Relaxed surfaces of MnTeO3 (Pnma)

Miller indices refer to the conventional cell with roughly a = 6.1 Å, b = 7.8 Å, c = 5.4 Å. A slab's termination, or an adsorbate's site, needn't be the most stable one. Unless it was free, the lattice is the bulk crystal's, which may come from another functional.

A (001) slab (8 Mn, 24 O and 8 Te atoms), relaxed in r2SCAN+U:
40
Lattice="6.1659 0 0 0 7.8051 0 0 0 24.3791" pbc="T T F"
O 5.786 1.951 7.335
O 1.83 4.438 7.352
O 1.828 7.27 7.353
Te 3.927 1.951 7.667
Te 2.952 5.854 7.817
Mn 0.164 3.913 8.299
Mn 0.162 7.795 8.299
O 4.176 0.502 8.842
O 4.177 3.4 8.843
O 5.772 5.854 9.089
O 2.739 5.854 9.721
O 1.121 0.577 10.131
O 1.122 3.324 10.13
Mn 3.095 0.002 10.685
Mn 3.095 3.901 10.685
Te 6.142 1.951 10.827
Te 6.159 5.854 10.952
O 5.026 4.446 11.557
O 5.025 7.261 11.557
O 3.469 1.951 11.717
O 0.386 1.951 12.662
O 1.942 4.447 12.822
O 1.943 7.262 12.823
Te 3.076 5.854 13.427
Te 3.059 1.951 13.552
Mn 0.012 0.002 13.694
Mn 0.012 3.901 13.694
O 4.205 0.579 14.25
O 4.204 3.326 14.248
O 5.822 5.854 14.658
O 2.69 5.854 15.29
O 1.094 0.502 15.536
O 1.093 3.401 15.537
Mn 3.245 3.913 16.08
Mn 3.246 7.795 16.081
Te 6.035 5.853 16.562
Te 0.844 1.951 16.712
O 2.703 1.952 17.044
O 4.911 4.438 17.026
O 4.913 7.27 17.027

A (110) slab (12 Mn, 36 O and 12 Te atoms), relaxed in r2SCAN+U:
60
Lattice="5.4605 0 0 0 9.9467 0 0 0 28.8437" pbc="T T F"
Te 2.754 0.563 7.2
O 3.017 2.406 7.333
O 0.927 0.502 7.552
O 1.91 7.807 7.914
Mn 0.099 8.804 8.511
Mn 2.808 3.856 8.676
O 3.535 0.051 8.879
O 4.525 7.032 9.108
O 2.005 5.511 9.509
Te 2.689 7.321 9.533
Te 5.391 2.199 9.59
O 4.763 4.013 9.555
O 1.751 2.51 9.993
O 0.769 9.633 10.367
Mn 0.051 5.728 10.623
Mn 2.742 0.738 10.847
O 4.695 1.856 11.333
O 3.709 8.944 11.73
Te 2.827 4.196 12.016
O 3.492 5.981 12.01
O 0.737 7.368 11.963
Te 0.092 9.163 12.108
O 0.965 4.443 12.274
O 1.997 1.539 12.739
Mn 0.032 2.659 13.196
Mn 2.741 7.629 13.18
O 3.475 3.791 13.767
O 4.527 0.915 14.154
Te 5.405 6.091 14.349
O 4.772 7.907 14.385
Te 2.675 1.162 14.495
O 2.042 9.292 14.459
O 1.796 6.338 14.69
O 0.745 3.462 15.077
Mn 2.762 4.594 15.648
Mn 0.01 9.571 15.664
O 4.727 5.714 16.105
O 3.695 2.809 16.57
Te 2.822 8.036 16.736
O 0.762 1.272 16.835
Te 0.097 3.057 16.829
O 3.467 9.831 16.88
O 0.979 8.256 17.114
O 1.965 5.397 17.512
Mn 0.012 6.515 17.997
Mn 2.781 1.524 18.221
O 3.499 7.566 18.477
O 4.481 4.743 18.851
O 4.736 1.742 19.335
O 2.033 3.24 19.289
Te 2.661 5.054 19.255
Te 5.419 9.879 19.312
O 1.795 0.22 19.736
O 0.804 7.202 19.965
Mn 0.078 3.397 20.168
Mn 2.83 8.396 20.334
O 4.641 9.393 20.931
O 3.658 6.751 21.292
O 0.287 4.847 21.511
Te 0.024 6.69 21.644
